Relaxed structures: amorphous SiO2/HfO2 with an oxide layer of 75% Tb and 25% Po

Each slab has the added oxide between SiO2 below and HfO2 above. Learned potentials melted, quenched and relaxed it. DFT then relaxed only its middle, for up to 12 steps.

A slab (Hf24O109Po2Si24Tb6), relaxed in r2SCAN:
165
Lattice="10.5 0 0 0 10.5 0 0 0 29" pbc="T T F"
O 7.487 4.775 5.069
O 4.785 4.361 5.178
O 6.222 2.207 5.341
O 2.153 3.563 5.538
O 9.976 4.324 5.503
O 9.567 6.902 5.534
Si 6.265 3.812 5.627
O 0.274 1.742 5.828
Si 8.825 5.439 5.832
O 1.538 8.068 5.754
O 9.984 9.557 5.923
O 6.051 10.086 5.901
O 8.296 1.01 5.995
Si 0.625 3.317 6.072
Si 3.409 4.463 6.061
O 2.889 5.972 6.083
O 4.306 8.141 6.158
Si 6.728 1.001 6.325
Si 10.488 8.053 6.272
Si 9.77 0.587 6.416
Si 2.859 7.511 6.523
Si 5.507 8.925 6.904
O 6.395 3.799 7.248
O 8.242 5.737 7.318
O 6.797 7.999 7.342
O 0.604 3.731 7.627
O 3.838 4.085 7.595
O 0.049 7.833 7.924
O 9.853 0.628 8.023
O 6.477 1.127 7.953
Si 7.15 6.618 8.136
O 2.609 7.785 8.107
O 4.895 9.647 8.223
Si 5.287 4.387 8.257
O 5.663 5.964 8.323
O 3.915 1.55 8.84
Si 5.256 0.588 8.878
Si 1.296 8.158 8.915
Si 0.886 3.368 9.174
O 1.277 9.733 9.253
Si 0.181 0.41 9.396
O 0.903 1.816 9.598
O 5.035 3.726 9.732
O 2.373 3.774 9.691
O 7.621 7.028 9.667
O 10.098 4.099 9.846
Si 3.677 2.782 9.887
O 5.846 0.571 10.335
O 1.343 7.265 10.256
O 9.87 0.073 10.761
Si 7.219 7.629 11.136
O 3.463 2.067 11.333
O 5.751 8.296 11.303
Si 9.777 4.506 11.356
O 9.884 6.124 11.542
O 8.245 8.825 11.615
Si 0.707 7.035 11.71
O 8.316 4.129 11.912
Si 9.622 9.59 12.025
O 0.489 3.841 12.204
Tb 5.91 0.035 12.308
O 7.198 6.469 12.288
O 0.286 8.477 12.306
O 1.714 6.168 12.679
Si 3.374 2.278 12.932
Si 7.586 5.08 13.046
O 3.868 9.458 12.975
O 3.015 3.87 13.14
Si 1.552 4.581 13.157
Po 4.857 7.726 13.335
O 7.364 1.307 13.425
O 4.943 1.97 13.355
O 6.112 4.444 13.441
O 9.555 10.412 13.426
O 2.515 1.252 13.798
O 6.417 8.85 13.855
Si 8.672 0.998 14.335
O 8.425 5.191 14.403
Po 6.13 2.88 14.743
O 1.072 4.422 14.664
O 9.322 2.333 14.905
Hf 3.096 10.071 14.879
O 4.237 8.237 15.278
O 8.192 0.107 15.634
O 1.394 9.503 15.572
O 4.551 3.438 15.827
O 4.599 0.445 15.899
Tb 9.707 4.322 15.913
Tb 6.307 9.336 16.084
Tb 2.649 4.511 16.232
Tb 9.85 9.2 16.193
O 8.039 7.846 16.363
O 0.867 5.791 16.761
O 2.423 2.958 17.736
Tb 4.557 1.594 17.891
O 6.593 2.841 17.875
O 9.816 2.765 17.891
O 9.06 5.257 17.867
O 6.53 0.235 17.977
O 9.861 0.155 18.023
O 6.022 8.194 18.005
O 2.602 0.367 18.118
O 3.071 5.529 18.138
O 6.212 5.675 18.141
Hf 7.932 6.935 18.135
O 10.004 7.933 18.067
O 2.913 8.061 18.118
Hf 8.092 1.589 18.406
Hf 1.257 6.888 18.359
Hf 0.996 1.593 18.481
Hf 4.572 6.916 18.653
O 4.526 3.15 19.54
Hf 6.346 4.196 19.531
Hf 2.804 4.137 19.638
Hf 9.679 4.266 19.562
O 8.027 8.351 19.64
Hf 2.831 9.525 19.626
Hf 6.271 9.534 19.635
Hf 9.85 9.358 19.666
O 4.592 0.357 19.947
O 8.093 3.017 19.871
O 1.022 3.061 19.873
O 0.976 5.598 19.906
O 1.121 8.374 19.92
O 0.973 0.378 20.11
O 8.071 0.366 20.062
O 8.044 5.591 20.099
O 4.563 8.334 20.061
O 4.551 5.58 20.161
O 2.793 4.462 21.735
O 6.295 4.459 21.733
O 9.79 4.461 21.732
O 2.797 9.712 21.739
O 6.29 9.71 21.733
O 9.792 9.71 21.735
O 2.792 1.74 21.931
O 6.291 1.738 21.932
O 9.792 1.737 21.929
O 2.793 6.99 21.929
O 6.293 6.987 21.927
O 9.793 6.989 21.93
Hf 1.042 0.627 22.22
Hf 4.541 0.625 22.221
Hf 8.04 0.626 22.217
Hf 1.042 5.877 22.217
Hf 4.543 5.875 22.215
Hf 8.042 5.875 22.216
Hf 2.792 3.213 23.319
Hf 6.292 3.213 23.32
Hf 9.791 3.213 23.317
Hf 2.794 8.461 23.321
Hf 6.293 8.462 23.317
Hf 9.793 8.462 23.32
O 1.042 2.068 23.744
O 4.54 2.066 23.746
O 8.042 2.067 23.742
O 1.039 4.509 23.691
O 4.543 4.508 23.691
O 8.042 4.51 23.694
O 1.044 7.316 23.744
O 4.544 7.314 23.742
O 8.043 7.316 23.741
O 1.041 9.758 23.695
O 4.546 9.757 23.697
O 8.04 9.759 23.692

A slab (Hf24O109Po2Si24Tb6), relaxed in r2SCAN:
165
Lattice="10.5 0 0 0 10.5 0 0 0 29" pbc="T T F"
O 8.751 1.072 5.031
O 0.899 1.515 5.148
O 9.747 3.645 5.239
O 7.981 8.925 5.309
O 6.188 0.344 5.509
O 9.071 6.394 5.515
O 3.649 1.097 5.563
Si 9.928 2.061 5.619
Si 7.746 10.481 5.748
O 7.373 4.471 5.888
Si 8.949 4.845 6.02
Si 2.13 1.106 6.146
Si 8.864 7.868 6.19
O 10.311 8.581 6.269
Si 5.07 1.144 6.361
O 5.533 2.681 6.528
O 1.906 10.106 6.723
Si 6.373 3.944 7.038
O 9.815 1.931 7.248
O 2.064 2.247 7.28
O 8.029 0.079 7.354
O 5.334 5.141 7.379
Si 0.784 9.171 7.406
O 9.45 4.824 7.577
O 8.181 7.773 7.675
O 4.922 0.519 7.861
O 1.421 7.861 8.092
Si 9.256 0.728 8.187
O 7.304 3.575 8.332
O 10.433 10.126 8.418
O 3.167 4.187 8.528
Si 4.35 5.271 8.648
Si 2.384 2.801 8.743
O 3.718 6.763 8.727
Si 8.538 4.523 8.883
Si 4.093 0.244 9.248
Si 7.746 7.511 9.192
Si 2.637 7.861 9.184
O 3.235 9.365 9.177
O 3.196 1.586 9.488
O 8.152 5.972 9.479
O 8.634 0.885 9.668
O 1.189 3.237 9.695
O 6.188 7.597 9.661
O 8.561 8.606 10.047
O 9.304 3.824 10.092
O 5.19 5.179 10.052
O 5.049 0.006 10.528
O 2.026 7.422 10.617
Si 8.639 10.092 10.677
Si 5.689 6.542 10.837
Si 0.241 3.811 10.855
O 0.531 5.397 11.357
O 10.051 10.159 11.407
O 6.121 2.066 11.594
O 7.41 10.251 11.709
Si 5.945 0.449 11.79
O 6.95 6.307 11.801
O 4.528 7.054 11.848
Si 1.342 6.737 11.892
O 0.211 2.867 12.117
O 2.021 9.866 12.324
O 7.896 3.878 12.444
O 0.306 7.863 12.57
Si 0.481 9.558 12.565
Si 6.633 2.937 12.84
Po 8.555 5.71 12.904
O 2.274 6.23 13.15
O 5.343 0.13 13.271
O 5.372 3.665 13.544
O 7.473 1.94 13.817
Tb 9.644 2.307 13.84
Tb 3.191 0.09 13.882
Po 4.207 6.371 13.865
O 10.446 10.371 13.894
O 3.058 2.216 14.168
O 9.726 4.471 14.433
O 7.276 6.118 14.358
Si 4.244 3.158 14.705
O 3.635 8.296 14.677
O 3.632 4.633 15.1
O 7.956 9.227 15.19
Tb 6.877 0.628 15.376
O 5.157 2.214 15.727
O 1.91 9.793 15.712
Hf 7.398 7.462 15.815
O 9.019 1.349 15.98
Tb 0.377 5.328 16.023
Si 2.723 8.438 16.033
Tb 10.129 9.85 16.012
O 1.778 7.114 16.23
O 5.472 7.147 16.175
O 9.255 6.879 16.312
O 3.409 8.543 17.541
O 7.112 0.604 17.75
O 0.21 3.306 17.668
O 7.273 3.228 17.842
O 7.323 8.412 17.813
O 0.19 0.663 17.927
O 3.346 3.336 17.914
O 3.417 0.731 17.986
Hf 8.847 1.996 18.048
Tb 5.268 2.103 18.019
O 7.177 5.979 18.028
O 0.099 8.51 17.983
O 0.211 5.931 18.164
O 3.589 6.077 18.175
Hf 5.373 7.11 18.19
Hf 1.848 2.041 18.355
Hf 1.867 7.22 18.44
Hf 8.944 7.214 18.446
O 5.302 8.727 19.393
Hf 7.102 9.876 19.409
Hf 7.141 4.52 19.471
Hf 3.612 4.573 19.537
Hf 0.111 9.879 19.539
Hf 3.631 9.94 19.471
Hf 0.117 4.484 19.594
O 8.95 3.379 19.666
O 5.362 3.525 19.665
O 1.94 8.73 19.748
O 8.83 0.734 19.795
O 8.852 8.714 19.82
O 5.383 0.666 19.93
O 1.8 3.378 19.873
O 1.812 0.743 19.987
O 1.86 5.938 20.033
O 8.898 5.908 20.001
O 5.421 5.978 19.961
O 0.122 4.814 21.641
O 3.614 4.806 21.638
O 7.115 4.808 21.636
O 0.115 10.063 21.636
O 3.616 10.058 21.633
O 7.12 10.057 21.634
O 0.117 2.091 21.827
O 3.617 2.084 21.83
O 7.119 2.084 21.83
O 0.119 7.34 21.829
O 3.617 7.333 21.832
O 7.119 7.334 21.831
Hf 1.865 0.973 22.116
Hf 5.367 0.971 22.117
Hf 8.869 0.972 22.119
Hf 1.867 6.221 22.124
Hf 5.367 6.22 22.121
Hf 8.869 6.223 22.12
Hf 0.118 3.557 23.222
Hf 3.617 3.556 23.221
Hf 7.118 3.555 23.219
Hf 0.118 8.809 23.22
Hf 3.618 8.807 23.218
Hf 7.119 8.807 23.219
O 1.866 2.408 23.645
O 5.368 2.407 23.644
O 8.87 2.408 23.647
O 5.366 4.849 23.594
O 8.865 4.849 23.591
O 1.868 4.85 23.601
O 1.868 7.661 23.648
O 5.368 7.659 23.644
O 8.869 7.658 23.647
O 1.866 10.102 23.588
O 5.367 10.099 23.59
O 8.866 10.1 23.594

A slab (Hf24O109Po2Si24Tb6), relaxed in r2SCAN:
165
Lattice="10.5 0 0 0 10.5 0 0 0 30" pbc="T T F"
O 8.5 3.417 5.21
O 6.526 1.433 5.728
Si 7.221 2.867 6.129
O 3.839 0.305 6.298
O 5.876 3.805 6.342
Si 9.366 3.855 6.599
Si 5.399 0.698 6.694
O 0.466 3.497 6.819
O 9.153 5.465 6.751
O 6.089 9.77 6.962
O 1.533 9.385 7.149
Si 2.679 0.043 7.445
O 3.312 3.668 7.442
O 8.234 2.994 7.481
O 7.688 7.738 7.54
O 1.906 1.447 7.677
Si 1.785 3.06 7.744
Si 4.943 3.433 7.653
O 5.182 1.82 7.884
Si 8.811 6.591 7.872
O 10.291 7.312 8.064
Si 6.584 8.789 8.129
Si 1.046 8.331 8.328
O 5.672 4.279 8.832
O 2.461 7.602 8.771
O 5.242 8.067 8.752
O 3.459 9.999 8.791
O 8.081 5.749 9.07
O 1.367 3.552 9.24
O 7.314 9.8 9.178
Si 3.756 8.474 9.323
O 0.505 9.265 9.541
Si 6.698 5.101 9.817
O 10.243 4.932 10.548
O 5.875 6.295 10.506
Si 1.056 3.981 10.766
Si 7.367 9.877 10.782
O 4.052 8.267 10.887
Si 10.346 9.086 10.965
O 7.068 4.068 11.053
O 9.942 7.532 11.092
O 8.967 9.923 11.18
O 6.699 0.737 11.355
O 2.192 4.979 11.447
Si 5.41 7.512 11.49
O 6.675 8.584 11.454
Si 9.81 6.042 11.616
O 0.739 2.824 11.872
O 0.923 9.511 12.072
O 8.375 5.838 12.276
Si 7.697 4.323 12.536
O 8.876 3.233 12.816
Si 1.9 5.818 12.815
O 2.223 7.39 12.818
Si 6.242 0.927 12.908
O 0.243 5.801 12.945
O 5.045 6.954 12.914
Si 10.312 2.559 13.233
O 5.094 10.329 13.215
O 5.676 2.382 13.348
Si 1.636 8.801 13.36
O 10.205 0.973 13.577
O 7.495 0.635 13.878
O 7.064 4.683 13.964
O 2.764 9.685 14.045
Po 9.043 9.849 13.966
O 2.509 5.116 14.127
O 0.444 8.675 14.444
Si 4.142 10.359 14.528
O 0.391 3.204 14.597
Tb 9 5.921 14.847
Tb 5.45 6.079 14.789
Si 5.118 2.495 14.936
O 7.379 7.369 14.861
O 3.879 1.408 14.964
O 4.887 3.986 15.434
Si 2.016 5.662 15.604
O 0.571 6.354 15.598
O 4.82 9.492 15.734
O 6.225 1.742 15.915
O 3.082 6.83 15.941
O 8.982 9.732 15.975
O 9.042 4.235 16.216
Hf 0.318 3.185 16.626
Tb 0.205 8.361 16.726
O 1.9 4.527 16.757
Tb 7.25 8.391 16.782
O 5.499 7.062 16.914
Po 7.389 3.116 16.978
O 8.922 6.94 17.003
Hf 3.817 8.337 17.075
O 1.346 1.614 17.166
O 2.097 9.368 17.226
O 9.079 1.966 17.436
Hf 1.927 0.431 18.611
O 10.479 4.338 18.696
O 0.354 7.11 18.728
O 4.187 9.643 18.727
O 10.467 9.736 18.714
O 6.833 2.075 18.767
O 7.413 4.65 18.793
O 3.544 7.171 18.757
O 7.319 7.324 18.844
O 3.906 4.415 18.881
Hf 9.01 6.108 18.907
O 7.252 9.993 18.865
Tb 1.993 5.572 18.957
Tb 5.489 5.994 18.962
Hf 9.053 0.669 19.187
O 3.521 1.6 19.316
Hf 5.432 0.675 19.398
O 0.512 1.556 19.665
Hf 0.328 8.429 20.402
Hf 3.662 8.402 20.45
Hf 7.263 8.554 20.445
Hf 0.009 3.308 20.467
Hf 3.873 3.285 20.453
Hf 7.17 3.39 20.456
O 8.775 2.131 20.551
O 9.061 7.369 20.559
O 5.465 7.464 20.618
O 2.018 9.843 20.633
O 5.532 2.102 20.837
O 1.936 4.179 20.775
O 1.976 7.251 20.76
O 5.517 4.634 20.909
O 8.955 4.667 20.89
O 5.54 9.943 20.944
O 8.98 9.919 20.889
O 0.233 3.491 22.563
O 3.73 3.483 22.565
O 7.227 3.487 22.567
O 0.231 8.741 22.564
O 3.732 8.735 22.556
O 7.231 8.739 22.56
O 0.233 0.767 22.75
O 3.733 0.762 22.758
O 7.233 0.766 22.753
O 0.23 6.018 22.761
O 3.731 6.009 22.752
O 7.232 6.014 22.755
Hf 1.978 4.899 23.047
Hf 5.481 4.894 23.046
Hf 8.982 4.901 23.048
Hf 1.981 10.149 23.042
Hf 5.483 10.148 23.042
Hf 8.983 10.15 23.043
Hf 0.233 2.234 24.145
Hf 3.732 2.232 24.149
Hf 7.232 2.232 24.148
Hf 0.232 7.488 24.149
Hf 3.732 7.482 24.14
Hf 7.232 7.485 24.143
O 1.978 3.526 24.521
O 5.477 3.527 24.525
O 8.984 3.526 24.518
O 1.984 8.778 24.515
O 5.481 8.777 24.514
O 8.981 8.779 24.516
O 1.98 1.084 24.571
O 5.485 1.085 24.57
O 8.983 1.084 24.571
O 1.984 6.337 24.572
O 5.482 6.336 24.566
O 8.979 6.338 24.577

A slab (Hf24O109Po2Si24Tb6), relaxed in r2SCAN:
165
Lattice="10.5 0 0 0 10.5 0 0 0 29" pbc="T T F"
O 8.848 3.365 5.135
O 1.021 2.878 5.155
O 9.662 0.844 5.286
O 3.728 3.622 5.321
O 1.872 5.429 5.342
O 8.934 8.699 5.283
O 8.555 5.945 5.365
O 5.6 1.878 5.623
O 6.349 4.383 5.617
Si 10.038 2.383 5.675
Si 2.183 3.877 5.751
Si 7.954 4.515 5.881
O 3.03 7.819 5.969
Si 8.817 10.15 6.017
Si 5.149 3.364 6.069
Si 9.135 7.288 6.084
O 4.617 9.996 6.138
O 7.244 10.468 6.134
Si 1.817 6.752 6.297
O 0.26 7.228 6.262
Si 5.798 0.552 6.514
Si 4.233 8.568 6.804
O 5.679 7.827 6.999
O 10.024 2.492 7.303
O 2.139 3.711 7.372
O 8.223 7.359 7.443
O 8.171 4.303 7.497
O 9.385 9.998 7.519
O 4.959 3.397 7.697
O 2.187 6.271 7.809
O 5.723 0.973 8.096
Si 9.48 3.697 8.245
Si 6.803 7.678 8.168
O 0.044 4.913 8.348
O 3.749 8.803 8.318
O 1.15 9.013 8.316
Si 1.66 4.864 8.404
Si 10.202 9.527 8.8
Si 5.203 2.299 8.859
O 6.921 9.107 8.897
Si 2.458 8.786 9.258
O 7.1 6.662 9.468
O 9.566 8.117 9.486
O 6.39 2.907 9.791
O 9.043 3.386 9.767
O 3.999 2.046 9.94
O 2.25 4.65 9.864
O 9.95 0.057 10.003
O 2.29 7.485 10.207
Si 8.465 7.23 10.277
O 2.753 9.966 10.341
Tb 7.507 10.187 10.62
O 9.239 5.889 10.832
O 4.758 4.83 10.859
Si 5.959 3.749 11.116
Si 8.842 4.35 11.063
O 5.441 10.188 11.133
Si 3.146 4.741 11.184
O 7.939 8.135 11.55
Si 3.938 9.903 11.51
Si 3.903 2.098 11.606
O 7.286 4.484 11.642
Si 2.404 7.512 11.845
O 2.883 3.322 11.947
O 5.36 2.637 12.139
O 9.64 3.614 12.223
O 2.765 5.95 12.183
O 3.703 8.457 12.227
O 3.441 0.747 12.344
O 8.81 0.969 12.353
Po 0.162 10.108 12.395
O 1.121 8.106 12.568
Si 9.662 2.225 13.049
O 0.676 1.541 13.07
Tb 6.863 6.823 13.363
O 0.73 4.579 14.271
O 10.362 9.764 14.363
O 5.883 8.21 14.468
O 9.247 2.542 14.569
O 5.611 5.436 14.643
Po 2.599 4.117 14.732
O 8.423 6.492 14.773
Tb 9.534 4.693 15.583
O 2.863 5.99 15.734
Tb 9.528 8.155 15.712
Tb 10.197 1.035 15.845
Si 5.691 4.37 15.881
Tb 4.752 7.264 15.944
O 1.788 2.682 15.963
O 4.416 3.426 15.973
O 7.104 3.586 16.045
O 0.196 6.455 16.21
O 8.569 10.084 16.419
O 5.695 5.421 17.233
Hf 1.677 6.341 17.457
O 9.113 1.854 17.607
O 0.582 4.404 17.576
O 6.106 8.102 17.649
O 0.777 8.468 17.609
O 0.933 0.947 17.73
O 3.37 8.177 17.679
O 6.429 1.104 17.831
Hf 7.442 2.87 17.937
O 8.468 4.787 17.87
O 8.625 7.933 17.856
O 3.438 1.067 17.952
Hf 2.126 2.867 18.011
O 3.007 4.715 18.035
Hf 7.348 9.784 17.982
Hf 7.309 6.429 18.296
Hf 2.147 9.878 18.29
O 5.857 3.181 19.175
Hf 4.884 1.239 19.304
Hf 10.063 1.212 19.346
Hf 9.995 4.617 19.311
O 0.606 6.405 19.277
Hf 10.068 8.165 19.332
Hf 4.496 4.773 19.363
Hf 4.676 8.137 19.367
O 0.72 2.87 19.55
O 5.831 9.867 19.502
O 8.629 10 19.576
O 5.897 6.395 19.654
O 0.683 9.904 19.719
O 3.441 2.904 19.794
O 8.614 2.921 19.795
O 8.643 6.411 19.858
O 3.401 6.509 19.857
O 3.364 9.792 19.861
O 4.541 1.181 21.475
O 9.789 1.178 21.455
O 4.539 4.679 21.474
O 9.789 4.673 21.459
O 4.542 8.175 21.473
O 9.789 8.178 21.457
O 7.261 8.174 21.649
O 2.013 1.177 21.662
O 7.26 1.174 21.659
O 2.015 4.673 21.665
O 7.26 4.675 21.652
O 2.016 8.178 21.664
Hf 8.378 2.925 21.937
Hf 8.38 6.424 21.937
Hf 8.377 9.924 21.936
Hf 3.131 2.924 21.96
Hf 3.132 6.426 21.957
Hf 3.13 9.927 21.956
Hf 0.537 1.174 23.045
Hf 0.541 4.672 23.047
Hf 0.54 8.175 23.044
Hf 5.796 1.173 23.056
Hf 5.797 4.674 23.053
Hf 5.798 8.172 23.052
O 4.502 2.928 23.433
O 9.746 2.924 23.412
O 4.501 6.426 23.433
O 9.747 6.425 23.411
O 4.501 9.927 23.428
O 9.745 9.93 23.41
O 1.688 2.922 23.481
O 6.945 2.925 23.47
O 1.687 6.425 23.474
O 6.945 6.424 23.468
O 1.686 9.925 23.477
O 6.944 9.919 23.47

A slab (Hf24O109Po2Si24Tb6), relaxed in r2SCAN:
165
Lattice="10.5 0 0 0 10.5 0 0 0 29" pbc="T T F"
O 0.058 4.29 5.132
O 0.013 8.662 5.124
O 9.067 2.102 5.24
O 8.322 10.027 5.203
O 1.52 6.485 5.375
O 8.272 7.332 5.398
O 6.614 1.457 5.521
O 2.605 4.09 5.497
O 2.578 8.879 5.464
O 8.034 4.657 5.594
Si 9.26 3.594 5.801
Si 9.034 8.709 5.773
Si 8.101 0.973 5.877
Si 1.323 4.971 5.872
Si 1.286 8.006 5.852
O 4.821 10.1 5.887
O 4.25 2.17 5.981
O 4.728 7.453 6.018
O 4.949 4.838 6.319
Si 3.943 8.838 6.314
Si 5.319 1.043 6.377
Si 3.852 3.66 6.409
Si 8.076 6.075 6.401
Si 5.199 6.271 7.024
O 6.773 6.34 7.285
O 9.481 3.463 7.418
O 9.126 8.83 7.398
O 8.233 0.871 7.499
O 1.112 4.947 7.5
O 9.29 6.03 7.483
O 1.049 8.034 7.465
O 3.565 8.89 7.893
O 5.707 0.946 7.967
O 3.523 3.583 7.969
Si 10.117 4.784 8.122
Si 10.39 8.672 8.4
O 4.507 6.543 8.471
Si 7.152 0.854 8.718
O 1.491 1.993 8.746
O 0.298 10.144 8.911
Si 3.845 7.87 9.084
Si 2.724 3.002 9.254
O 7.582 2.351 9.378
O 9.659 4.374 9.624
O 9.977 7.761 9.691
Si 0.792 0.919 9.762
O 2.518 7.507 9.925
O 7.186 10.323 9.939
O 4.945 8.541 10.045
Si 8.898 2.965 10.116
O 3.928 2.425 10.226
O 1.982 4.132 10.163
O 9.953 1.725 10.363
O 1.761 0.545 10.95
Si 9.786 7.978 11.318
Si 2.211 7.454 11.517
O 8.466 3.436 11.608
Si 5.134 8.125 11.594
O 8.898 9.31 11.562
Si 7.475 10.1 11.556
Po 7.203 5.218 11.679
Si 4.41 2.742 11.758
Si 1.863 4.342 11.791
O 5.501 6.604 11.847
O 0.842 8.252 11.842
O 5.801 3.557 12.026
O 2.049 5.955 12.021
O 9.067 6.753 12.091
O 3.531 8.293 12.171
O 6.228 9.18 12.154
O 3.277 3.749 12.385
O 7.645 0.89 12.476
O 0.658 3.621 12.503
O 4.485 1.414 12.684
Tb 2.712 10.468 12.793
Tb 9.767 1.964 12.905
O 0.615 0.37 13.473
O 7.317 5.309 13.597
Tb 6.387 2.057 14.18
Po 4.247 5.214 14.293
O 2.159 9.175 14.466
Tb 8.818 6.658 14.604
O 9.874 8.686 14.579
O 2.348 5.252 14.745
Si 0.669 9.709 14.669
O 8.726 1.98 14.811
O 4.522 3.39 15.065
O 9.691 4.827 15.645
O 6.448 0.485 15.672
O 6.871 3.691 15.718
O 7.413 7.796 15.881
O 0.361 0.048 16.022
O 4.959 5.93 16.063
Tb 8.524 9.976 16.093
Hf 8.637 3.275 16.377
Tb 1.361 4.442 16.442
Hf 5.335 3.861 17.171
Hf 5.956 7.299 17.255
O 4.324 1.95 17.443
O 1.507 2.352 17.367
O 4.95 9.116 17.464
Hf 5.72 0.502 17.573
O 9.356 1.599 17.616
O 3.309 4.403 17.57
O 9.774 8.841 17.631
O 1.46 6.209 17.654
O 6.796 2.412 17.871
Hf 0.632 0.565 18.003
O 6.505 5.355 17.972
O 2.05 9.32 18.234
O 7.525 10.264 18.18
O 9.052 4.114 18.325
Hf 0.784 7.762 18.518
O 7.343 7.529 18.709
Hf 2.925 2.567 18.828
O 4.336 7.134 18.895
Hf 8.234 2.384 19.256
Hf 3.104 5.554 19.304
Hf 8.075 5.646 19.339
Hf 8.557 9.033 19.363
Hf 3.773 9.06 19.35
O 4.538 3.812 19.538
O 4.964 0.19 19.572
O 1.82 1.139 19.631
O 9.701 7.265 19.749
O 10.159 10.285 19.73
O 1.752 4.029 19.838
O 1.816 6.998 20.148
O 7.197 3.936 20.154
O 7.389 1.305 20.737
O 9.793 2.113 20.83
O 2.463 9.527 20.961
O 9.636 5.146 21.051
O 7.401 6.258 21.135
O 7.573 9.089 21.191
O 3.984 5.472 21.251
O 4.889 8.846 21.332
Hf 0.777 0.295 21.532
Hf 0.492 3.641 21.497
Hf 5.476 3.953 21.517
Hf 5.918 0.192 21.6
O 4.781 2.032 21.672
Hf 0.384 6.902 21.754
O 10.426 8.871 21.868
O 1.805 2.192 22.024
Hf 6.056 7.375 22.279
Hf 8.475 1.877 22.442
O 1.42 5.098 22.503
O 7.109 3.372 22.564
Hf 8.264 5.185 22.66
Hf 3.264 9.012 22.735
Hf 8.648 9.155 22.901
O 5.986 5.448 22.966
O 1.967 7.425 22.961
O 7.298 0.333 23.108
O 9.796 0.427 23.053
Hf 3.391 1.782 23.105
O 9.572 3.565 23.085
Hf 3.274 5.685 23.066
O 9.347 6.845 23.145
O 4.582 0.093 23.226
O 2.069 0.074 23.265
O 4.352 7.398 23.499
O 3.721 3.732 23.58
O 7.114 8.133 23.672
